Relaxed surfaces of HfScTi2N4 (R3m)

Miller indices refer to the conventional cell with roughly a = 3.1 Å, c = 30.2 Å. A slab's termination, or an adsorbate's site, needn't be the most stable one. Unless it was free, the lattice is the bulk crystal's, which may come from another functional.

A (01-18) slab (4 Hf, 16 N, 4 Sc and 8 Ti atoms), relaxed in RPBE with the first 16 atoms held:
32
Lattice="3.136 0 0 0 12.4633 0 0 0 21.7636" pbc="T T F"
N 1.568 1.4 9.71
Hf 0 2.992 9.734
Ti 0 12.308 9.712
N 1.568 4.587 9.761
Sc 0 6.24 9.829
N 1.568 7.817 9.843
Ti 0 9.346 9.822
N 1.568 10.831 9.77
Hf 1.568 1.413 11.945
Ti 1.568 10.73 11.923
N 0 12.285 11.921
N 0 3.009 11.972
Sc 1.568 4.662 12.04
Ti 1.568 7.767 12.032
N 0 9.252 11.98
N 0 6.239 12.053
N 0 2.988 7.453
N 0 6.152 7.501
N 0 12.37 7.541
Hf 1.568 4.592 7.598
N 0 9.393 7.629
Ti 1.568 1.386 7.698
Sc 1.568 7.831 7.655
Ti 1.568 10.896 7.777
Ti 0 9.156 13.984
Ti 0 6.242 14.058
Hf 0 12.244 14.075
N 1.568 1.37 14.223
Sc 0 3.105 14.189
N 1.568 7.71 14.211
N 1.568 10.711 14.202
N 1.568 4.688 14.259

A (01-18) slab (4 Hf, 16 N, 4 Sc and 8 Ti atoms), relaxed in RPBE with the first 16 atoms held:
32
Lattice="3.136 0 0 0 12.4633 0 0 0 21.7636" pbc="T T F"
N 0 2.988 6.203
Hf 1.568 4.592 6.348
N 0 6.152 6.251
N 0 12.37 6.291
Ti 1.568 1.386 6.448
Sc 1.568 7.831 6.405
N 0 9.393 6.379
Ti 1.568 10.896 6.527
N 1.568 1.4 8.46
Hf 0 2.992 8.484
N 1.568 4.587 8.511
N 1.568 10.831 8.52
Ti 0 12.308 8.462
Sc 0 6.24 8.579
N 1.568 7.817 8.593
Ti 0 9.346 8.572
Ti 1.568 10.723 10.612
Hf 1.568 1.431 10.664
Sc 1.568 4.619 10.747
Ti 1.568 7.779 10.718
N 0 9.261 10.715
N 0 3.009 10.799
N 0 6.236 10.787
N 0 12.279 10.791
Ti 0 9.152 12.711
Ti 0 6.245 12.771
N 1.568 7.711 12.921
Hf 0 12.246 12.876
N 1.568 1.371 12.997
Sc 0 3.112 12.964
N 1.568 4.697 12.992
N 1.568 10.704 12.953

A (01-18) slab (4 Hf, 16 N, 4 Sc and 8 Ti atoms), relaxed in RPBE with the first 16 atoms held:
32
Lattice="3.136 0 0 0 12.4633 0 0 0 21.7636" pbc="T T F"
N 1.568 1.37 6.29
Sc 0 3.105 6.324
N 1.568 4.688 6.254
N 1.568 7.71 6.303
N 1.568 10.711 6.312
Hf 0 12.244 6.439
Ti 0 6.242 6.456
Ti 0 9.156 6.529
N 0 3.009 8.542
Sc 1.568 4.662 8.474
N 0 6.239 8.46
Ti 1.568 7.767 8.482
N 0 9.252 8.534
Hf 1.568 1.413 8.569
Ti 1.568 10.73 8.591
N 0 12.285 8.593
Ti 0 9.303 10.619
Sc 0 6.254 10.675
N 1.568 7.813 10.738
N 1.568 10.82 10.73
Ti 0 12.354 10.727
N 1.568 1.397 10.792
Hf 0 2.993 10.763
N 1.568 4.611 10.842
Ti 1.568 10.89 12.694
Ti 1.568 1.37 12.795
Sc 1.568 7.848 12.889
N 0 9.406 12.879
N 0 12.369 12.93
Hf 1.568 4.601 12.955
N 0 6.154 13.05
N 0 2.985 13.053

A (01-18) slab with H added as an adsorbate (1 H, 8 Hf, 32 N, 8 Sc and 16 Ti atoms), relaxed in RPBE with the first 32 atoms held:
65
Lattice="6.2721 0 0 0 12.4633 0 0 0 21.7636" pbc="T T F"
N 0 2.988 6.203
N 3.136 2.988 6.203
Hf 1.568 4.592 6.348
Hf 4.704 4.592 6.348
N 0 6.152 6.251
N 3.136 6.152 6.251
N 0 12.37 6.291
N 3.136 12.37 6.291
Ti 1.568 1.386 6.448
Ti 4.704 1.386 6.448
Sc 1.568 7.831 6.405
Sc 4.704 7.831 6.405
N 0 9.393 6.379
N 3.136 9.393 6.379
Ti 1.568 10.896 6.527
Ti 4.704 10.896 6.527
N 1.568 1.4 8.46
N 4.704 1.4 8.46
Hf 0 2.992 8.484
Hf 3.136 2.992 8.484
N 1.568 4.587 8.511
N 4.704 4.587 8.511
N 1.568 10.831 8.52
N 4.704 10.831 8.52
Ti 0 12.308 8.462
Ti 3.136 12.308 8.462
Sc 0 6.24 8.579
Sc 3.136 6.24 8.579
N 1.568 7.817 8.593
N 4.704 7.817 8.593
Ti 0 9.346 8.572
Ti 3.136 9.346 8.572
Ti 1.511 10.778 10.626
Ti 4.761 10.778 10.626
Hf 1.546 1.404 10.693
Hf 4.726 1.404 10.693
Sc 1.567 4.618 10.743
Sc 4.705 4.618 10.743
Ti 1.559 7.784 10.707
Ti 4.713 7.784 10.707
N 0 9.268 10.713
N 3.136 9.278 10.712
N 0 12.283 10.734
N 0 3.011 10.797
N 3.136 3.006 10.786
N 0 6.244 10.785
N 3.136 6.248 10.784
N 3.136 12.274 10.786
Ti 0 9.183 12.708
Ti 3.136 9.158 12.688
Ti 0 6.263 12.765
Ti 3.136 6.252 12.763
N 1.569 7.725 12.902
N 4.703 7.725 12.902
N 1.563 10.719 12.909
N 4.71 10.719 12.909
Hf 3.136 12.246 12.88
N 1.575 1.388 12.966
N 4.697 1.388 12.966
Sc 0 3.129 12.97
Sc 3.136 3.109 12.954
N 1.57 4.706 12.978
N 4.702 4.706 12.978
Hf 0 12.274 13.191
H 0 12.259 15.096

A (01-18) slab with H added as an adsorbate (1 H, 8 Hf, 32 N, 8 Sc and 16 Ti atoms), relaxed in RPBE with the first 32 atoms held:
65
Lattice="6.2721 0 0 0 12.4633 0 0 0 21.7636" pbc="T T F"
N 1.568 1.37 6.29
N 4.704 1.37 6.29
Sc 0 3.105 6.324
Sc 3.136 3.105 6.324
N 1.568 4.688 6.254
N 4.704 4.688 6.254
N 1.568 7.71 6.303
N 4.704 7.71 6.303
N 1.568 10.711 6.312
N 4.704 10.711 6.312
Hf 0 12.244 6.439
Hf 3.136 12.244 6.439
Ti 0 6.242 6.456
Ti 3.136 6.242 6.456
Ti 0 9.156 6.529
Ti 3.136 9.156 6.529
N 0 3.009 8.542
N 3.136 3.009 8.542
Sc 1.568 4.662 8.474
Sc 4.704 4.662 8.474
N 0 6.239 8.46
N 3.136 6.239 8.46
Ti 1.568 7.767 8.482
Ti 4.704 7.767 8.482
N 0 9.252 8.534
N 3.136 9.252 8.534
Hf 1.568 1.413 8.569
Hf 4.704 1.413 8.569
Ti 1.568 10.73 8.591
Ti 4.704 10.73 8.591
N 0 12.285 8.593
N 3.136 12.285 8.593
Ti 0 9.279 10.616
Ti 3.136 9.279 10.616
Sc 0.019 6.222 10.701
Sc 3.117 6.222 10.701
N 1.568 7.804 10.739
N 4.704 7.805 10.73
N 1.568 10.815 10.724
N 4.704 10.817 10.724
Ti 0.003 12.352 10.721
Ti 3.133 12.352 10.721
N 1.568 1.401 10.795
N 4.704 1.408 10.793
Hf 0.027 3.031 10.771
Hf 3.109 3.031 10.771
N 1.568 4.594 10.78
N 4.704 4.603 10.854
Ti 1.568 10.884 12.685
Ti 4.704 10.877 12.683
Ti 4.704 1.343 12.785
Ti 1.568 1.362 12.798
Sc 1.568 7.838 12.898
Sc 4.704 7.832 12.884
N 0 9.397 12.862
N 3.136 9.397 12.862
N -0.001 12.364 12.914
N 3.137 12.364 12.914
N 3.141 2.972 13.016
N 6.267 2.972 13.016
Hf 4.704 4.602 12.975
N 3.142 6.148 13.026
N 6.266 6.148 13.026
Hf 1.568 4.595 13.261
H 1.568 4.556 15.165
